Relaxed surfaces of CoGa (Pm-3m)

Miller indices refer to the conventional cell with roughly a = 2.9 Å. A slab's termination, or an adsorbate's site, needn't be the most stable one. Unless it was free, the lattice is the bulk crystal's, which may come from another functional.

A (110) slab (8 Co and 8 Ga atoms), relaxed in RPBE:
16
Lattice="4.1395 0 0 0 5.7576 0 0 0 20.2292" pbc="T T F"
Ga 2.07 1.439 6.845
Ga 2.07 4.318 6.845
Co 0 0 7.089
Co 0 2.879 7.089
Co 2.07 0 9.112
Ga 0 1.439 9.073
Co 2.07 2.879 9.112
Ga 0 4.318 9.073
Co 0 0 11.117
Co 0 2.879 11.117
Ga 2.07 1.439 11.157
Ga 2.07 4.318 11.157
Co 2.07 0 13.14
Co 2.07 2.879 13.14
Ga 0 1.439 13.384
Ga 0 4.318 13.384

A (110) slab with H added as an adsorbate (16 Co, 16 Ga and 1 H atoms), relaxed in RPBE with the first 16 atoms held:
33
Lattice="4.1395 5.7576 0 -4.1395 5.7576 0 0 0 20.2292" pbc="T T F"
Ga -2.07 4.318 5.595
Ga 2.07 4.318 5.595
Ga -2.07 7.197 5.595
Ga 2.07 7.197 5.595
Co 0 0 5.839
Co 0 2.879 5.839
Co 0 5.758 5.839
Co 0 8.636 5.839
Ga 0 1.439 7.823
Ga 0 4.318 7.823
Ga 0 7.197 7.823
Ga 0 10.076 7.823
Co -2.07 2.879 7.862
Co 2.07 2.879 7.862
Co -2.07 5.758 7.862
Co 2.07 5.758 7.862
Co 0.006 2.879 9.87
Ga -2.07 4.318 9.886
Ga 2.071 4.318 9.897
Co 0.006 5.758 9.87
Co 4.134 5.759 9.87
Ga -2.069 7.177 9.909
Ga 2.07 7.216 9.909
Co -0.006 8.635 9.87
Co -2.073 2.954 11.911
Co -2.073 5.683 11.911
Co 2.069 5.803 11.88
Co -2.071 8.591 11.88
Ga 0.075 4.318 12.076
Ga -0.075 10.076 12.08
Ga -0.001 1.439 12.161
Ga -0.001 7.197 12.161
H -2.026 4.318 12.91

A (110) slab with H added as an adsorbate (16 Co, 16 Ga and 1 H atoms, net moment 0.3 μB), relaxed in RPBE with the first 16 atoms held:
33
Lattice="4.1395 5.7576 0 -4.1395 5.7576 0 0 0 20.2292" pbc="T T F"
Ga -2.07 4.318 5.595
Ga 2.07 4.318 5.595
Ga -2.07 7.197 5.595
Ga 2.07 7.197 5.595
Co 0 0 5.839
Co 0 2.879 5.839
Co 0 5.758 5.839
Co 0 8.636 5.839
Ga 0 1.439 7.823
Ga 0 4.318 7.823
Ga 0 7.197 7.823
Ga 0 10.076 7.823
Co -2.07 2.879 7.862
Co 2.07 2.879 7.862
Co -2.07 5.758 7.862
Co 2.07 5.758 7.862
Co 0 2.879 9.868
Ga -2.069 4.306 9.905
Ga 2.07 4.322 9.896
Co -4.124 5.758 9.869
Co -0.014 5.758 9.868
Ga -2.069 7.209 9.905
Ga 2.07 7.193 9.896
Co 0 8.636 9.868
Co 2.069 2.907 11.875
Co -2.071 5.758 11.913
Co 2.069 5.757 11.878
Co 2.069 8.608 11.875
Ga 0.008 1.429 12.127
Ga -0.01 4.33 12.127
Ga -0.009 7.186 12.127
Ga 0.009 10.087 12.127
H -2.071 5.76 13.411

A (110) slab with OH added as an adsorbate (16 Co, 16 Ga, 1 H and 1 O atoms), relaxed in RPBE with the first 16 atoms held:
34
Lattice="4.1395 5.7576 0 -4.1395 5.7576 0 0 0 20.2292" pbc="T T F"
Ga -2.07 4.318 5.595
Ga 2.07 4.318 5.595
Ga -2.07 7.197 5.595
Ga 2.07 7.197 5.595
Co 0 0 5.839
Co 0 2.879 5.839
Co 0 5.758 5.839
Co 0 8.636 5.839
Ga 0 1.439 7.823
Ga 0 4.318 7.823
Ga 0 7.197 7.823
Ga 0 10.076 7.823
Co -2.07 2.879 7.862
Co 2.07 2.879 7.862
Co -2.07 5.758 7.862
Co 2.07 5.758 7.862
Co 0.006 2.857 9.878
Ga -2.059 4.318 9.89
Ga 2.053 4.318 9.873
Co 0.006 5.78 9.877
Ga -2.063 7.169 9.878
Ga 2.076 7.225 9.878
Co 0.009 8.669 9.919
Co 0.009 11.482 9.919
Co 2.084 5.865 11.838
Co -2.055 8.53 11.838
Co -1.886 2.931 11.917
Co -1.886 5.705 11.916
Ga 0.205 4.318 12.037
Ga 0.062 1.398 12.12
Ga 0.062 7.239 12.119
Ga -0.259 10.076 12.111
O -2.703 4.318 13.221
H -2.628 4.318 14.188

A (110) slab with OH added as an adsorbate (16 Co, 16 Ga, 1 H and 1 O atoms, net moment 0.2 μB), relaxed in RPBE with the first 16 atoms held:
34
Lattice="4.1395 5.7576 0 -4.1395 5.7576 0 0 0 20.2292" pbc="T T F"
Ga -2.07 4.318 5.595
Ga 2.07 4.318 5.595
Ga -2.07 7.197 5.595
Ga 2.07 7.197 5.595
Co 0 0 5.839
Co 0 2.879 5.839
Co 0 5.758 5.839
Co 0 8.636 5.839
Ga 0 1.439 7.823
Ga 0 4.318 7.823
Ga 0 7.197 7.823
Ga 0 10.076 7.823
Co -2.07 2.879 7.862
Co 2.07 2.879 7.862
Co -2.07 5.758 7.862
Co 2.07 5.758 7.862
Co -0.01 8.635 9.847
Co -0.004 2.902 9.893
Ga -2.072 4.327 9.905
Ga 2.08 4.318 9.884
Co -0.004 5.738 9.913
Co -4.119 5.766 9.886
Ga -2.075 7.18 9.913
Ga 2.073 7.191 9.86
Co 2.048 5.788 11.844
Co 2.013 8.597 11.804
Co 2.051 2.861 11.864
Co -2.191 5.701 11.957
Ga -0.046 1.451 12.124
Ga -0.011 7.217 12.053
Ga -0.086 10.057 12.082
Ga 0.099 4.309 12.203
O -1.176 5.07 13.592
H -1.691 4.379 14.05
